Relaxed structures from a DFT study of these cases:
- F in place of one Ti atom 1.3 Å below the Al-terminated Al3Ti(110) surface
- F in place of one Ti atom 4.0 Å below the Al-terminated Al3Ti(110) surface

They can include metastable forms, forms that only their symmetry keeps from distorting, and reference structures, such as a clean host or a free molecule. Many lattices were held, and may come from another functional. Learned potentials proposed many of the starting structures, and made any amorphous part.

A slab (42 Al, 1 F and 11 Ti atoms), relaxed in rev-vdW-DF2 with the first 18 atoms held:
54
Lattice="9.1961 0 0 -4.0263 7.6053 0 0 0 24.3" pbc="T T F"
Al 4.598 0 5.5
Al 6.992 1.268 5.5
Al 0.191 2.535 5.5
Al 2.585 3.803 5.5
Al 4.979 5.07 5.5
Al -1.823 6.338 5.5
Ti 0 0 6.854
Al 2.394 1.268 6.854
Ti 4.789 2.535 6.854
Al -2.013 3.803 6.854
Ti 0.381 5.07 6.854
Al 2.776 6.338 6.854
Al 4.598 0 8.209
Al 6.992 1.268 8.209
Al 0.191 2.535 8.209
Al 2.585 3.803 8.209
Al 4.979 5.07 8.209
Al -1.823 6.338 8.209
Ti 2.39 1.264 9.623
Al 4.785 2.537 9.557
Ti -2.012 3.806 9.618
Al 0.385 5.071 9.568
Al 5.163 7.6 9.574
Ti 2.774 6.337 9.677
Al 6.984 1.27 10.923
Al 0.184 2.528 10.928
Al 2.581 3.804 10.934
Al -1.823 6.333 10.92
Al 0.575 7.6 10.938
Al 4.97 5.074 10.952
Ti 4.775 2.539 12.244
Al 2.383 1.259 12.303
Al 7.177 3.808 12.295
Ti 0.385 5.064 12.258
Ti 5.151 7.593 12.281
Al 2.761 6.345 12.503
Al 6.971 1.337 13.599
Al 0.187 2.502 13.622
Al 2.559 3.771 13.64
Al -1.792 6.305 13.61
Al 4.563 0.019 13.656
Al 5.01 5.051 13.683
Ti 2.347 1.253 15.009
Al 4.763 2.505 15.021
Ti -1.952 3.788 15.005
Al 0.527 5.225 15.121
Al 5.175 7.524 15.051
Al 0.268 2.707 16.245
Al -1.826 6.343 16.254
Al 4.495 0.177 16.44
Al 2.719 3.776 16.384
F 3.9 7.578 16.403
Al 6.837 1.513 16.483
Al 5.199 4.675 16.525

A slab (42 Al, 1 F and 11 Ti atoms), relaxed in rev-vdW-DF2 with the first 18 atoms held:
54
Lattice="9.1961 0 0 -4.0263 7.6053 0 0 0 24.3" pbc="T T F"
Al 4.598 0 5.5
Al 6.992 1.268 5.5
Al 0.191 2.535 5.5
Al 2.585 3.803 5.5
Al 4.979 5.07 5.5
Al -1.823 6.338 5.5
Ti 0 0 6.854
Al 2.394 1.268 6.854
Ti 4.789 2.535 6.854
Al -2.013 3.803 6.854
Ti 0.381 5.07 6.854
Al 2.776 6.338 6.854
Al 4.598 0 8.209
Al 6.992 1.268 8.209
Al 0.191 2.535 8.209
Al 2.585 3.803 8.209
Al 4.979 5.07 8.209
Al -1.823 6.338 8.209
Ti 2.391 1.265 9.623
Al 4.788 2.537 9.567
Ti -2.009 3.804 9.623
Al 0.388 5.072 9.563
Al 5.165 7.601 9.564
Ti 2.776 6.337 9.67
Al 6.991 1.261 10.931
Al 0.19 2.534 10.926
Al 2.586 3.808 10.937
Al 4.975 5.073 10.937
Al -1.82 6.338 10.926
Al 0.578 7.603 10.931
Al 2.392 1.272 12.303
Ti 4.79 2.534 12.272
Al -2.014 3.808 12.303
Ti 0.379 5.064 12.252
Ti -4.019 7.604 12.252
Al 2.78 6.331 12.484
Al 4.584 0.014 13.63
Al 6.991 1.288 13.63
Al 0.176 2.529 13.63
Al 2.564 3.78 13.647
Al 5.013 5.076 13.648
Al -1.807 6.348 13.63
Ti 2.367 1.279 14.994
Ti -2.004 3.833 14.993
Al 4.775 2.563 15.097
Al 0.463 5.176 15.128
Al 5.04 7.597 15.128
Al 4.363 0.069 16.347
Al 7.072 1.502 16.346
Al 0.261 2.621 16.265
Al -1.929 6.329 16.265
Al 2.662 3.75 16.408
Al 4.985 4.975 16.41
F 5.885 0.468 17.359

A slab (42 Al, 1 F and 11 Ti atoms), relaxed in rev-vdW-DF2 with the first 18 atoms held:
54
Lattice="9.1961 0 0 -4.0263 7.6053 0 0 0 24.3" pbc="T T F"
Al 4.598 0 5.5
Al 6.992 1.268 5.5
Al 0.191 2.535 5.5
Al 2.585 3.803 5.5
Al 4.979 5.07 5.5
Al -1.823 6.338 5.5
Ti 0 0 6.854
Al 2.394 1.268 6.854
Ti 4.789 2.535 6.854
Al -2.013 3.803 6.854
Ti 0.381 5.07 6.854
Al 2.776 6.338 6.854
Al 4.598 0 8.209
Al 6.992 1.268 8.209
Al 0.191 2.535 8.209
Al 2.585 3.803 8.209
Al 4.979 5.07 8.209
Al -1.823 6.338 8.209
Al 0.004 0.021 9.566
Ti 2.401 1.27 9.641
Ti 7.176 3.799 9.641
Al 0.361 5.079 9.566
Al 4.781 2.547 9.716
Ti 2.782 6.325 9.662
Al 7.003 1.263 10.93
Al 2.5 3.804 10.853
Al 5.025 5.141 10.854
Al 0.569 7.594 10.93
Al 0.179 2.509 10.959
Al -1.795 6.331 10.958
Ti 0.41 5.048 12.287
Al 2.756 6.373 12.339
Ti 5.17 7.568 12.287
Al 2.474 1.259 12.357
Al 7.142 3.732 12.356
F 4.219 3.605 12.887
Al 0.204 2.485 13.646
Al -1.79 6.298 13.646
Al 7.015 1.264 13.71
Al 2.496 3.804 13.73
Al 5.027 5.142 13.729
Al 0.561 7.584 13.711
Ti 2.781 6.325 15.029
Ti 2.394 1.228 15.129
Ti -1.982 3.779 15.128
Al 0.382 5.067 15.202
Al 5.169 7.602 15.202
Al 4.825 2.462 15.407
Al 0.21 2.522 16.311
Al 2.617 3.789 16.332
Al 4.971 5.036 16.331
Al -1.826 6.313 16.311
Al 7.023 1.224 16.363
Al 0.587 7.553 16.365

A slab (42 Al, 1 F and 11 Ti atoms), relaxed in rev-vdW-DF2 with the first 18 atoms held:
54
Lattice="9.1961 0 0 -4.0263 7.6053 0 0 0 24.3" pbc="T T F"
Al 4.598 0 5.5
Al 6.992 1.268 5.5
Al 0.191 2.535 5.5
Al 2.585 3.803 5.5
Al 4.979 5.07 5.5
Al -1.823 6.338 5.5
Ti 0 0 6.854
Al 2.394 1.268 6.854
Ti 4.789 2.535 6.854
Al -2.013 3.803 6.854
Ti 0.381 5.07 6.854
Al 2.776 6.338 6.854
Al 4.598 0 8.209
Al 6.992 1.268 8.209
Al 0.191 2.535 8.209
Al 2.585 3.803 8.209
Al 4.979 5.07 8.209
Al -1.823 6.338 8.209
Ti 2.4 1.272 9.64
Ti 7.176 3.801 9.64
Al 0.378 5.048 9.566
Al -4.006 7.594 9.566
Al 4.796 2.522 9.714
Ti 2.768 6.352 9.662
Al 7.077 1.268 10.853
Al 2.576 3.808 10.93
Al 4.98 5.081 10.931
Al 0.523 7.536 10.853
Al 0.201 2.563 10.959
Al -1.852 6.345 10.959
Ti 9.166 0.023 12.288
Ti 0.38 5.109 12.287
Al 2.791 6.309 12.339
Al 2.432 1.34 12.357
Al 7.102 3.813 12.357
F 5.358 1.466 12.887
Al 0.174 2.588 13.646
Al -1.857 6.382 13.647
Al 7.078 1.267 13.732
Al 2.559 3.809 13.709
Al 4.989 5.095 13.709
Al 0.525 7.536 13.731
Ti 2.767 6.354 15.029
Ti 2.362 1.293 15.13
Ti -2.016 3.844 15.131
Al -0.002 0.005 15.201
Al 0.377 5.076 15.202
Al 4.75 2.608 15.416
Al 4.604 0.037 16.334
Al 6.958 1.284 16.335
Al 0.168 2.549 16.31
Al -1.821 6.364 16.312
Al 2.551 3.849 16.362
Al 4.96 5.124 16.362
